Relaxed structures from a DFT study of CHCHCHCHC adsorbed on Ru(10-15)

They can include metastable forms and reference structures, such as a clean host or a free molecule. Learned potentials proposed many of the starting structures, and made any amorphous part.

A slab (C5H4Ru80), relaxed in rev-vdW-DF2 with the first 40 atoms held:
89
Lattice="12.5651 0 0 -1.1695 10.7792 0 0 0 22.5" pbc="T T F"
Ru 6.883 0.747 6
Ru 6.591 3.442 6
Ru 6.299 6.136 6
Ru 6.006 8.831 6
Ru 0.308 0.034 6.134
Ru 0.016 2.728 6.134
Ru -0.276 5.423 6.134
Ru -0.569 8.118 6.134
Ru 4.544 1.856 6.804
Ru 4.252 4.551 6.804
Ru 3.96 7.246 6.804
Ru 3.667 9.941 6.804
Ru 10.535 1.143 6.937
Ru 10.242 3.838 6.937
Ru 9.95 6.533 6.937
Ru 9.657 9.227 6.937
Ru 2.498 0.271 7.607
Ru 2.205 2.966 7.607
Ru 1.913 5.661 7.607
Ru 1.621 8.355 7.607
Ru 8.196 2.252 7.741
Ru 7.903 4.947 7.741
Ru 7.611 7.642 7.741
Ru 7.318 10.337 7.741
Ru 0.159 1.381 8.411
Ru -0.134 4.075 8.411
Ru -0.426 6.77 8.411
Ru -0.718 9.465 8.411
Ru 6.149 0.667 8.544
Ru 5.857 3.362 8.544
Ru 5.564 6.057 8.544
Ru 5.272 8.752 8.544
Ru 10.385 2.49 9.214
Ru 10.092 5.185 9.214
Ru 9.8 7.88 9.214
Ru 9.508 10.574 9.214
Ru 3.81 1.777 9.348
Ru 3.518 4.471 9.348
Ru 3.225 7.166 9.348
Ru 2.933 9.861 9.348
Ru 8.338 0.909 10.009
Ru 8.051 3.603 10.006
Ru 7.753 6.295 9.989
Ru 7.45 8.981 9.995
Ru 1.765 0.192 10.115
Ru 1.475 2.886 10.118
Ru 1.184 5.584 10.116
Ru 0.886 8.279 10.117
Ru 5.988 2.015 10.8
Ru 5.695 4.699 10.803
Ru 5.418 7.414 10.816
Ru 5.133 10.098 10.8
Ru 11.406 6.681 10.938
Ru 11.114 9.383 10.944
Ru 11.964 1.293 10.954
Ru 11.673 3.998 10.953
Ru 3.931 0.436 11.636
Ru 3.641 3.125 11.642
Ru 3.348 5.812 11.637
Ru 3.05 8.506 11.647
Ru 9.622 2.409 11.737
Ru 8.759 10.534 11.733
Ru 9.351 5.069 11.776
Ru 9.054 7.782 11.797
Ru 1.579 1.54 12.334
Ru 1.288 4.226 12.331
Ru 1.006 6.928 12.338
Ru 0.72 9.635 12.335
Ru 7.527 0.854 12.479
Ru 7.239 3.477 12.475
Ru 6.939 6.188 12.517
Ru 6.649 8.934 12.607
Ru 11.916 2.662 13.09
Ru 11.637 5.33 13.124
Ru 11.405 8.062 13.145
Ru 11.024 10.745 13.125
Ru 5.301 1.942 13.239
Ru 4.998 4.625 13.239
Ru 4.699 7.339 13.242
C 8.602 9.17 13.225
Ru 4.424 10.025 13.232
C 8.957 6.358 13.341
H 7.956 6.175 14.02
C 9.998 6.675 14.343
C 9.483 9.196 14.371
C 10.145 8.016 14.888
H 10.277 5.873 15.059
H 9.432 10.056 15.061
H 10.67 8.115 15.842

A slab (C5H4Ru80), relaxed in rev-vdW-DF2 with the first 40 atoms held:
89
Lattice="12.5651 0 0 -1.1695 10.7792 0 0 0 22.5" pbc="T T F"
Ru 6.883 0.747 6
Ru 6.591 3.442 6
Ru 6.299 6.136 6
Ru 6.006 8.831 6
Ru 0.308 0.034 6.134
Ru 0.016 2.728 6.134
Ru -0.276 5.423 6.134
Ru -0.569 8.118 6.134
Ru 4.544 1.856 6.804
Ru 4.252 4.551 6.804
Ru 3.96 7.246 6.804
Ru 3.667 9.941 6.804
Ru 10.535 1.143 6.937
Ru 10.242 3.838 6.937
Ru 9.95 6.533 6.937
Ru 9.657 9.227 6.937
Ru 2.498 0.271 7.607
Ru 2.205 2.966 7.607
Ru 1.913 5.661 7.607
Ru 1.621 8.355 7.607
Ru 8.196 2.252 7.741
Ru 7.903 4.947 7.741
Ru 7.611 7.642 7.741
Ru 7.318 10.337 7.741
Ru 0.159 1.381 8.411
Ru -0.134 4.075 8.411
Ru -0.426 6.77 8.411
Ru -0.718 9.465 8.411
Ru 6.149 0.667 8.544
Ru 5.857 3.362 8.544
Ru 5.564 6.057 8.544
Ru 5.272 8.752 8.544
Ru 10.385 2.49 9.214
Ru 10.092 5.185 9.214
Ru 9.8 7.88 9.214
Ru 9.508 10.574 9.214
Ru 3.81 1.777 9.348
Ru 3.518 4.471 9.348
Ru 3.225 7.166 9.348
Ru 2.933 9.861 9.348
Ru 8.344 0.907 10.012
Ru 8.048 3.6 10.011
Ru 7.761 6.29 10.026
Ru 7.47 8.989 10.01
Ru 1.768 0.193 10.11
Ru 1.474 2.884 10.112
Ru 1.181 5.58 10.113
Ru 0.892 8.28 10.109
Ru 5.998 2.022 10.801
Ru 5.701 4.697 10.785
Ru 5.414 7.418 10.81
Ru 5.129 10.095 10.793
Ru 11.973 1.302 10.932
Ru 11.684 3.992 10.932
Ru 11.387 6.688 10.935
Ru 11.096 9.387 10.93
Ru 3.624 3.105 11.637
Ru 3.331 5.805 11.601
Ru 3.925 0.413 11.669
Ru 9.622 2.411 11.747
Ru 9.364 5.104 11.716
Ru 9.052 7.794 11.734
Ru 3.042 8.498 11.661
Ru 8.749 10.488 11.744
Ru 1.576 1.53 12.329
Ru 1.304 4.225 12.318
Ru 0.993 6.924 12.318
Ru 0.702 9.622 12.324
Ru 7.544 0.841 12.476
Ru 7.34 3.473 12.532
Ru 7.013 6.271 12.509
Ru 6.705 8.953 12.468
Ru 11.89 2.654 13.081
Ru 11.608 5.349 13.081
Ru 11.303 8.04 13.078
Ru 11.009 10.739 13.076
Ru 5.281 1.886 13.241
Ru 4.451 10.037 13.221
Ru 4.918 4.576 13.334
Ru 4.652 7.392 13.299
C 6.798 4.737 13.972
C 7.408 5.826 14.666
C 4.378 5.876 14.787
H 8.482 5.825 14.875
H 3.353 5.748 15.164
C 6.623 6.882 15.218
C 5.215 6.853 15.402
H 7.171 7.723 15.657
H 4.802 7.56 16.129

A slab (C5H4Ru80), relaxed in rev-vdW-DF2 with the first 40 atoms held:
89
Lattice="12.5651 0 0 -1.1695 10.7792 0 0 0 22.5" pbc="T T F"
Ru 6.883 0.747 6
Ru 6.591 3.442 6
Ru 6.299 6.136 6
Ru 6.006 8.831 6
Ru 0.308 0.034 6.134
Ru 0.016 2.728 6.134
Ru -0.276 5.423 6.134
Ru -0.569 8.118 6.134
Ru 4.544 1.856 6.804
Ru 4.252 4.551 6.804
Ru 3.96 7.246 6.804
Ru 3.667 9.941 6.804
Ru 10.535 1.143 6.937
Ru 10.242 3.838 6.937
Ru 9.95 6.533 6.937
Ru 9.657 9.227 6.937
Ru 2.498 0.271 7.607
Ru 2.205 2.966 7.607
Ru 1.913 5.661 7.607
Ru 1.621 8.355 7.607
Ru 8.196 2.252 7.741
Ru 7.903 4.947 7.741
Ru 7.611 7.642 7.741
Ru 7.318 10.337 7.741
Ru 0.159 1.381 8.411
Ru -0.134 4.075 8.411
Ru -0.426 6.77 8.411
Ru -0.718 9.465 8.411
Ru 6.149 0.667 8.544
Ru 5.857 3.362 8.544
Ru 5.564 6.057 8.544
Ru 5.272 8.752 8.544
Ru 10.385 2.49 9.214
Ru 10.092 5.185 9.214
Ru 9.8 7.88 9.214
Ru 9.508 10.574 9.214
Ru 3.81 1.777 9.348
Ru 3.518 4.471 9.348
Ru 3.225 7.166 9.348
Ru 2.933 9.861 9.348
Ru 8.338 0.901 10.014
Ru 8.03 3.601 9.986
Ru 7.764 6.289 10.016
Ru 7.471 8.987 10.007
Ru 1.772 0.192 10.114
Ru 1.477 2.884 10.129
Ru 1.182 5.575 10.13
Ru 0.892 8.275 10.118
Ru 6.012 2.021 10.801
Ru 5.714 4.706 10.802
Ru 5.411 7.414 10.796
Ru 5.121 10.092 10.797
Ru 11.957 1.297 10.929
Ru 11.7 3.993 10.943
Ru 11.385 6.687 10.943
Ru 11.083 9.389 10.942
Ru 3.932 0.422 11.643
Ru 3.635 3.123 11.638
Ru 3.346 5.822 11.645
Ru 3.052 8.515 11.635
Ru 9.647 2.352 11.715
Ru 9.041 7.792 11.74
Ru 8.751 10.494 11.733
Ru 9.356 5.148 11.769
Ru 1.608 1.505 12.318
Ru 1.339 4.224 12.345
Ru 1.016 6.971 12.328
Ru 0.681 9.63 12.325
Ru 7.532 0.785 12.477
Ru 6.939 6.243 12.477
Ru 6.677 8.905 12.474
Ru 7.233 3.504 12.593
Ru 11.303 8.074 13.085
Ru 11.019 10.759 13.092
Ru 5.308 1.936 13.232
Ru 11.885 2.69 13.172
C 9.152 3.691 13.193
Ru 5.022 4.637 13.233
Ru 11.657 5.404 13.15
Ru 4.725 7.331 13.232
Ru 4.434 10.018 13.234
C 10.087 3.572 14.289
C 0.214 3.992 14.513
H 1.292 4.004 14.776
H 10.029 2.667 14.928
C 10.564 4.815 14.947
C 11.942 4.851 15.292
H 9.844 5.536 15.344
H -0.217 5.567 16.014

A slab (C5H4Ru80), relaxed in rev-vdW-DF2 with the first 40 atoms held:
89
Lattice="12.5651 0 0 -1.1695 10.7792 0 0 0 22.5" pbc="T T F"
Ru 6.883 0.747 6
Ru 6.591 3.442 6
Ru 6.299 6.136 6
Ru 6.006 8.831 6
Ru 0.308 0.034 6.134
Ru 0.016 2.728 6.134
Ru -0.276 5.423 6.134
Ru -0.569 8.118 6.134
Ru 4.544 1.856 6.804
Ru 4.252 4.551 6.804
Ru 3.96 7.246 6.804
Ru 3.667 9.941 6.804
Ru 10.535 1.143 6.937
Ru 10.242 3.838 6.937
Ru 9.95 6.533 6.937
Ru 9.657 9.227 6.937
Ru 2.498 0.271 7.607
Ru 2.205 2.966 7.607
Ru 1.913 5.661 7.607
Ru 1.621 8.355 7.607
Ru 8.196 2.252 7.741
Ru 7.903 4.947 7.741
Ru 7.611 7.642 7.741
Ru 7.318 10.337 7.741
Ru 0.159 1.381 8.411
Ru -0.134 4.075 8.411
Ru -0.426 6.77 8.411
Ru -0.718 9.465 8.411
Ru 6.149 0.667 8.544
Ru 5.857 3.362 8.544
Ru 5.564 6.057 8.544
Ru 5.272 8.752 8.544
Ru 10.385 2.49 9.214
Ru 10.092 5.185 9.214
Ru 9.8 7.88 9.214
Ru 9.508 10.574 9.214
Ru 3.81 1.777 9.348
Ru 3.518 4.471 9.348
Ru 3.225 7.166 9.348
Ru 2.933 9.861 9.348
Ru 8.351 0.9 10.026
Ru 8.059 3.597 10.016
Ru 7.75 6.281 10.005
Ru 7.452 8.996 9.994
Ru 1.758 0.193 10.121
Ru 1.471 2.89 10.123
Ru 1.181 5.584 10.114
Ru 0.889 8.28 10.117
Ru 5.989 2.017 10.806
Ru 5.697 4.699 10.806
Ru 5.424 7.411 10.805
Ru 5.127 10.09 10.812
Ru 11.687 3.999 10.945
Ru 11.381 6.697 10.948
Ru 11.106 9.381 10.95
Ru 11.981 1.297 10.952
Ru 3.921 0.423 11.646
Ru 3.637 3.12 11.639
Ru 3.345 5.81 11.634
Ru 3.049 8.509 11.633
Ru 9.327 5.124 11.734
Ru 9.066 7.729 11.714
Ru 9.591 2.431 11.789
Ru 8.746 10.544 11.847
Ru 1.322 4.271 12.333
Ru 0.986 6.927 12.336
Ru 0.724 9.612 12.344
Ru 1.595 1.535 12.351
Ru 7.509 0.828 12.507
Ru 7.238 3.528 12.479
Ru 6.942 6.165 12.48
Ru 6.639 8.863 12.597
Ru 11.884 2.669 13.079
Ru 11.624 5.37 13.09
Ru 11.313 8.034 13.127
Ru 11.083 10.75 13.131
Ru 5.282 1.937 13.239
Ru 5.002 4.628 13.241
Ru 4.711 7.316 13.235
C 8.602 8.973 13.191
Ru 4.407 10.006 13.238
C 10.046 2.188 13.836
C 9.763 0.748 13.922
H 8.695 0.524 14.277
C 9.442 9.241 14.341
H 9.543 2.857 14.553
C 9.578 10.648 14.634
H 9.63 8.482 15.116
H 11.132 0.197 15.61
